Relaxed structures from a DFT study of the MnP-type NiSi(010) / 15.8 O atoms per nm² / MnP-type NiSi(010) junction

They can include metastable forms and reference structures, such as a clean host or a free molecule. Learned potentials proposed many of the starting structures, and made any amorphous part.

One of the parted halves (Ni30O8Si33), relaxed in r2SCAN with the first 24 atoms held:
71
Lattice="7.5598 0 0 0.6486 7.5319 0 0 0 41" pbc="T T F"
Si 1.579 0.156 6.5
Si 6.043 0.783 6.5
Ni 2.607 2.285 6.5
Ni 0.377 3.708 6.5
Si 5.684 3.922 6.5
Si 2.587 4.549 6.5
Ni 6.711 6.051 6.5
Ni 4.482 7.474 6.5
Ni 0 0 8.172
Si 4.124 1.502 8.172
Si 1.027 2.13 8.172
Ni 6.333 2.343 8.172
Ni 4.104 3.766 8.172
Si 0.668 5.268 8.172
Si 5.132 5.896 8.172
Ni 2.878 6.109 8.172
Si 1.579 0.156 9.844
Si 6.043 0.783 9.844
Ni 2.607 2.285 9.844
Ni 0.377 3.708 9.844
Si 5.684 3.922 9.844
Si 2.587 4.549 9.844
Ni 6.711 6.051 9.844
Ni 4.482 7.474 9.844
Ni 0.003 0.001 11.505
Si 4.135 1.497 11.507
Si 1.014 2.132 11.51
Ni 6.33 2.352 11.516
Ni 4.095 3.775 11.513
Si 0.685 5.273 11.503
Si 5.124 5.887 11.499
Ni 2.867 6.114 11.525
Ni 2.607 2.29 13.134
Si 1.561 0.107 13.231
Si 6.031 0.735 13.153
Ni 0.382 3.762 13.191
Si 5.677 3.933 13.181
Si 2.604 4.578 13.243
Ni 6.717 6.027 13.153
Ni 4.477 7.443 13.157
Si 1.012 2.152 14.698
Ni 6.296 2.322 14.724
Si 4.135 1.468 14.801
Ni 4.108 3.71 14.814
Si 5.115 5.905 14.854
Ni 7.553 0.016 14.976
Si 0.599 5.281 15.013
Ni 2.866 6.175 14.963
Si 2.384 4.294 16.242
Ni 2.548 2.126 16.391
Si 6.286 3.881 16.415
Ni 4.497 7.521 16.471
Si 6.01 0.687 16.552
Ni 6.615 6.048 16.637
Si 1.559 0.101 16.723
Ni 7.681 2.105 16.755
Ni 4.365 5.054 16.894
Ni 4.789 2.405 17.191
O 1.759 6.985 18.169
Si 0.516 5.955 18.391
Si 0.817 2.931 18.724
O 1.28 4.532 18.715
Si 5.566 6.303 18.84
Si 3.573 1.57 19.05
Si 5.454 3.279 19.223
O 4.541 7.498 19.3
O 2.03 2.039 19.392
O 4.995 4.86 19.394
O 7.047 6.462 19.575
O 7.007 2.998 19.651
O 4.475 2.385 20.168

One of the parted halves (Ni32OSi29), relaxed in r2SCAN with the first 24 atoms held:
62
Lattice="7.5598 0 0 0.6486 7.5319 0 0 0 41" pbc="T T F"
Ni 0.08 0.89 30.035
Ni 5.41 2.312 30.035
Si 3.156 2.526 30.035
Si 7.62 3.153 30.035
Ni 4.184 4.656 30.035
Ni 1.955 6.078 30.035
Si 7.261 6.292 30.035
Si 4.164 6.919 30.035
Si 1.596 0.107 31.707
Si 6.06 0.734 31.707
Ni 3.806 0.947 31.707
Ni 1.577 2.37 31.707
Si 5.701 3.873 31.707
Si 2.604 4.5 31.707
Ni 7.911 4.713 31.707
Ni 5.681 6.136 31.707
Ni 0.08 0.89 33.379
Ni 5.41 2.312 33.379
Si 3.156 2.526 33.379
Si 7.62 3.153 33.379
Ni 4.184 4.656 33.379
Ni 1.955 6.078 33.379
Si 7.261 6.292 33.379
Si 4.164 6.919 33.379
O 0.753 6.155 20.877
Si 0.466 4.886 21.984
Si 0.673 7.34 22.1
Si 0.261 2.22 22.435
Ni 6.153 3.628 22.683
Ni 5.66 1.057 22.797
Si 4.007 2.593 22.884
Ni 2.149 1.014 22.961
Ni 2.005 3.586 22.981
Si 4.498 7.014 23.175
Ni 6.669 6.139 23.281
Ni 4.205 4.821 23.448
Ni 2.065 6.102 23.439
Ni 7.032 2.279 24.6
Si 5.643 3.966 24.943
Si 1.594 0.161 25.018
Si 6.005 0.407 24.953
Ni 3.812 0.979 24.98
Si 2.65 4.505 25.044
Ni 7.916 4.706 24.984
Ni 1.73 2.412 25.143
Ni 5.485 6.119 25.35
Ni 5.453 2.306 26.645
Ni 7.628 0.85 26.651
Si 3.23 2.536 26.734
Si 7.683 3.159 26.665
Ni 1.968 6.08 26.676
Si 7.294 6.219 26.667
Ni 4.163 4.645 26.79
Si 4.071 7.008 26.754
Si 6.07 0.742 28.342
Si 5.72 3.841 28.339
Ni 5.69 6.14 28.332
Si 1.562 0.114 28.36
Ni 3.814 0.968 28.412
Ni 1.57 2.373 28.366
Si 2.589 4.498 28.385
Ni 7.907 4.713 28.372

One of the parted halves (Ni30O9Si33), relaxed in r2SCAN with the first 24 atoms held:
72
Lattice="7.5598 0 0 0.6486 7.5319 0 0 0 41" pbc="T T F"
Si 1.579 0.156 6.5
Si 6.043 0.783 6.5
Ni 2.607 2.285 6.5
Ni 0.377 3.708 6.5
Si 5.684 3.922 6.5
Si 2.587 4.549 6.5
Ni 6.711 6.051 6.5
Ni 4.482 7.474 6.5
Ni 0 0 8.172
Si 4.124 1.502 8.172
Si 1.027 2.13 8.172
Ni 6.333 2.343 8.172
Ni 4.104 3.766 8.172
Si 0.668 5.268 8.172
Si 5.132 5.896 8.172
Ni 2.878 6.109 8.172
Si 1.579 0.156 9.844
Si 6.043 0.783 9.844
Ni 2.607 2.285 9.844
Ni 0.377 3.708 9.844
Si 5.684 3.922 9.844
Si 2.587 4.549 9.844
Ni 6.711 6.051 9.844
Ni 4.482 7.474 9.844
Ni 7.557 0.005 11.506
Si 4.113 1.511 11.502
Si 1.045 2.115 11.523
Ni 6.334 2.348 11.518
Ni 4.096 3.772 11.507
Si 0.684 5.29 11.5
Si 5.127 5.894 11.507
Ni 2.867 6.111 11.514
Si 6.01 0.738 13.147
Ni 0.405 3.739 13.123
Ni 4.447 7.453 13.136
Si 1.552 0.11 13.235
Ni 2.632 2.272 13.213
Si 5.666 3.953 13.176
Si 2.637 4.547 13.233
Ni 6.699 6.048 13.198
Ni 6.301 2.362 14.617
Si 0.976 2.189 14.738
Si 4.202 1.481 14.816
Si 0.691 5.252 14.834
Si 5.041 5.91 14.819
Ni 7.548 0.023 14.889
Ni 4.147 3.776 14.919
Ni 2.835 6.035 15.042
Ni 6.7 6.03 16.182
Si 6.314 3.86 16.332
Si 1.62 0.257 16.422
Ni 2.605 2.241 16.385
Ni 4.619 7.493 16.456
Ni 7.519 1.978 16.746
Si 2.607 4.432 16.743
Ni 4.936 2.16 17.001
Ni 4.63 5.091 17.302
Si 6.19 0.304 17.487
O 2.15 7.169 17.92
O 1.331 4.682 18.052
Si 0.666 3.065 18.513
O 7.385 6.867 18.839
Si 3.429 1.802 18.875
Si 1.302 6.192 18.86
Si 5.418 4.044 19.243
O 1.93 2.399 19.333
Si 3.978 6.203 19.331
O 3.619 0.283 19.484
O 7.022 3.668 19.479
O 4.525 2.738 19.675
O 2.426 5.973 20.002
O 5.028 5.307 20.24

One of the parted halves (Ni32Si29), relaxed in r2SCAN with the first 24 atoms held:
61
Lattice="7.5598 0 0 0.6486 7.5319 0 0 0 41" pbc="T T F"
Ni 0.08 0.89 30.035
Ni 5.41 2.312 30.035
Si 3.156 2.526 30.035
Si 7.62 3.153 30.035
Ni 4.184 4.656 30.035
Ni 1.955 6.078 30.035
Si 7.261 6.292 30.035
Si 4.164 6.919 30.035
Si 1.596 0.107 31.707
Si 6.06 0.734 31.707
Ni 3.806 0.947 31.707
Ni 1.577 2.37 31.707
Si 5.701 3.873 31.707
Si 2.604 4.5 31.707
Ni 7.911 4.713 31.707
Ni 5.681 6.136 31.707
Ni 0.08 0.89 33.379
Ni 5.41 2.312 33.379
Si 3.156 2.526 33.379
Si 7.62 3.153 33.379
Ni 4.184 4.656 33.379
Ni 1.955 6.078 33.379
Si 7.261 6.292 33.379
Si 4.164 6.919 33.379
Si 7.943 4.816 22.217
Si 0.222 2.315 22.369
Si 8.134 7.454 22.512
Ni 6.02 3.571 22.689
Ni 5.537 1.038 22.886
Ni 2.023 1.033 22.994
Si 3.926 2.545 22.966
Ni 2.003 3.588 23.027
Ni 6.42 6.112 23.051
Si 4.334 7.012 23.174
Ni 2.086 6.099 23.347
Ni 4.166 4.796 23.475
Ni 7.06 2.261 24.555
Si 5.646 3.952 24.944
Ni 7.884 4.748 24.913
Si 1.572 0.112 25.046
Si 5.953 0.466 25.046
Ni 3.767 0.952 24.99
Si 2.609 4.544 25.064
Ni 1.734 2.406 25.17
Ni 5.498 6.123 25.261
Ni 5.456 2.312 26.638
Si 7.684 3.182 26.638
Ni 7.62 0.858 26.658
Si 3.237 2.542 26.739
Ni 1.939 6.074 26.714
Si 7.263 6.212 26.664
Si 4.081 6.971 26.742
Ni 4.175 4.649 26.771
Si 6.066 0.738 28.345
Si 5.723 3.845 28.342
Si 1.568 0.122 28.367
Ni 3.811 0.959 28.399
Ni 1.57 2.381 28.358
Si 2.595 4.497 28.386
Ni 7.904 4.712 28.368
Ni 5.685 6.136 28.355
